Relaxed crystal structures

Ag3Mg2TaO6 (C2/m), relaxed in r2SCAN:
{"group": "C2/m", "cell": {"a": 5.342, "b": 9.242, "c": 6.483, "beta": 105.97}, "sites": [["Ta", "2a", 0, 0, 0], ["Mg", "4g", 0, 0.3333, 0], ["Ag", "2d", 0, 0.5, 0.5], ["Ag", "4h", 0, 0.1677, 0.5], ["O", "4i", 0.3746, 0, 0.1655], ["O", "8j", 0.8957, 0.16, 0.1655]]}

Cu3Mg2SbO6 (P6322), no spin, relaxed in r2SCAN:
{"group": "P6_322", "cell": {"a": 5.344, "c": 11.463}, "sites": [["Sb", "2c", "1/3", "2/3", 0.25], ["Mg", "2b", 0, 0, 0.25], ["Mg", "2d", "1/3", "2/3", 0.75], ["Cu", "6g", 0.3452, 0, 0], ["O", "12i", 0.3331, 0.9873, 0.1605]]}

Cu3Mg2AsO6 (C2/m), relaxed in r2SCAN:
{"group": "C2/m", "cell": {"a": 5.165, "b": 8.979, "c": 5.94, "beta": 107.39}, "sites": [["As", "2a", 0, 0, 0], ["Mg", "4g", 0, 0.3332, 0], ["Cu", "2d", 0, 0.5, 0.5], ["Cu", "4h", 0, 0.1473, 0.5], ["O", "4i", 0.3636, 0, 0.1753], ["O", "8j", 0.9091, 0.1513, 0.1752]]}

Cu2Mg3GeO6 (C2/m), relaxed in r2SCAN:
{"group": "C2/m", "cell": {"a": 10.407, "b": 6.086, "c": 8.753, "beta": 113.64}, "sites": [["Ge", "4i", 0.9653, 0, 0.1568], ["Mg", "4i", 0.4727, 0, 0.17], ["Mg", "8j", 0.2183, 0.25, 0.1635], ["Cu", "4i", 0.2401, 0, 0.5022], ["Cu", "4h", 0, 0.2259, 0.5], ["O", "4i", 0.2349, 0, 0.9976], ["O", "4g", 0, 0.2224, 0], ["O", "4i", 0.1584, 0, 0.2715], ["O", "4i", 0.6737, 0, 0.2717], ["O", "8j", 0.9276, 0.234, 0.2676]]}

Cu6Mg4TaAsO12 (C2/m), relaxed in r2SCAN:
{"group": "C2/m", "cell": {"a": 11.535, "b": 9.111, "c": 5.249, "beta": 98.7}, "sites": [["Ta", "2a", 0, 0, 0], ["As", "2d", 0, 0.5, 0.5], ["Mg", "4g", 0, 0.3376, 0], ["Mg", "4h", 0, 0.1715, 0.5], ["Cu", "4i", 0.2511, 0, 0.7234], ["Cu", "8j", 0.2517, 0.155, 0.2654], ["O", "4i", 0.0909, 0, 0.7065], ["O", "8j", 0.091, 0.1625, 0.1889], ["O", "4i", 0.5871, 0, 0.23], ["O", "8j", 0.5866, 0.1494, 0.6814]]}

CuMg2ScO4 (P-3m1), relaxed in r2SCAN:
{"group": "P-3m1", "cell": {"a": 3.233, "c": 10.799}, "sites": [["Sc", "1a", 0, 0, 0], ["Cu", "1b", 0, 0, 0.5], ["Mg", "2d", "1/3", "2/3", 0.2775], ["O", "2d", "1/3", "2/3", 0.0962], ["O", "2c", 0, 0, 0.3297]]}

Cu3Mg8SbO12 (P-31m), relaxed in r2SCAN:
{"group": "P-31m", "cell": {"a": 5.522, "c": 10.829}, "sites": [["Sb", "1a", 0, 0, 0], ["Mg", "2c", "1/3", "2/3", 0], ["Mg", "6k", 0.332, 0, 0.2757], ["Cu", "1b", 0, 0, 0.5], ["Cu", "2d", "1/3", "2/3", 0.5], ["O", "6k", 0.3142, 0, 0.0947], ["O", "2e", 0, 0, 0.3311], ["O", "4h", "1/3", "2/3", 0.3293]]}

Cu3Mg8SbO12 (P-31m), relaxed in HSEsol:
{"group": "P-31m", "cell": {"a": 5.495, "c": 10.77}, "sites": [["Sb", "1a", 0, 0, 0], ["Mg", "2c", "1/3", "2/3", 0], ["Mg", "6k", 0.3319, 0, 0.2755], ["Cu", "1b", 0, 0, 0.5], ["Cu", "2d", "1/3", "2/3", 0.5], ["O", "6k", 0.3121, 0, 0.0944], ["O", "2e", 0, 0, 0.3318], ["O", "4h", "1/3", "2/3", 0.33]]}

Mg2AuScO4 (P-3m1), relaxed in HSEsol:
{"group": "P-3m1", "cell": {"a": 3.228, "c": 11.08}, "sites": [["Sc", "1a", 0, 0, 0], ["Au", "1b", 0, 0, 0.5], ["Mg", "2d", "1/3", "2/3", 0.2681], ["O", "2d", "1/3", "2/3", 0.092], ["O", "2c", 0, 0, 0.3163]]}

LuMg2AuO4 (P-3m1), relaxed in HSEsol:
{"group": "P-3m1", "cell": {"a": 3.332, "c": 11.083}, "sites": [["Lu", "1a", 0, 0, 0], ["Au", "1b", 0, 0, 0.5], ["Mg", "2d", "1/3", "2/3", 0.2737], ["O", "2d", "1/3", "2/3", 0.0983], ["O", "2c", 0, 0, 0.3171]]}

MgAuScO3 (R3m), relaxed in HSEsol:
{"group": "R3m", "cell": {"a": 3.226, "c": 25.595}, "sites": [["Sc", "3a", 0, 0, 0], ["Mg", "3a", 0, 0, 0.7829], ["Au", "3a", 0, 0, 0.2161], ["O", "3a", 0, 0, 0.7064], ["O", "3a", 0, 0, 0.1366], ["O", "3a", 0, 0, 0.2949]]}

MgAuScO3 (R3m), relaxed in r2SCAN:
{"group": "R3m", "cell": {"a": 3.245, "c": 25.853}, "sites": [["Sc", "3a", 0, 0, 0], ["Mg", "3a", 0, 0, 0.7826], ["Au", "3a", 0, 0, 0.2157], ["O", "3a", 0, 0, 0.7065], ["O", "3a", 0, 0, 0.1357], ["O", "3a", 0, 0, 0.2947]]}

MgAuScO3 (P21/m), relaxed in r2SCAN:
{"group": "P2_1/m", "cell": {"a": 5.435, "b": 3.163, "c": 8.717, "beta": 101.92}, "sites": [["Sc", "2e", 0.9675, 0.75, 0.1614], ["Mg", "2e", 0.4685, 0.25, 0.1529], ["Au", "2e", 0.7452, 0.75, 0.4961], ["O", "2e", 0.2405, 0.75, -0.0032], ["O", "2e", 0.6611, 0.75, 0.2557], ["O", "2e", 0.1755, 0.25, 0.2614]]}

MgAuScO3 (R-3m), relaxed in r2SCAN:
{"group": "R-3m", "cell": {"a": 3.243, "c": 51.776}, "sites": [["Sc", "3a", 0, 0, 0], ["Sc", "3b", 0, 0, 0.5], ["Mg", "6c", 0, 0, 0.7245], ["Au", "6c", 0, 0, 0.1079], ["O", "6c", 0, 0, 0.6867], ["O", "6c", 0, 0, 0.068], ["O", "6c", 0, 0, 0.1475]]}
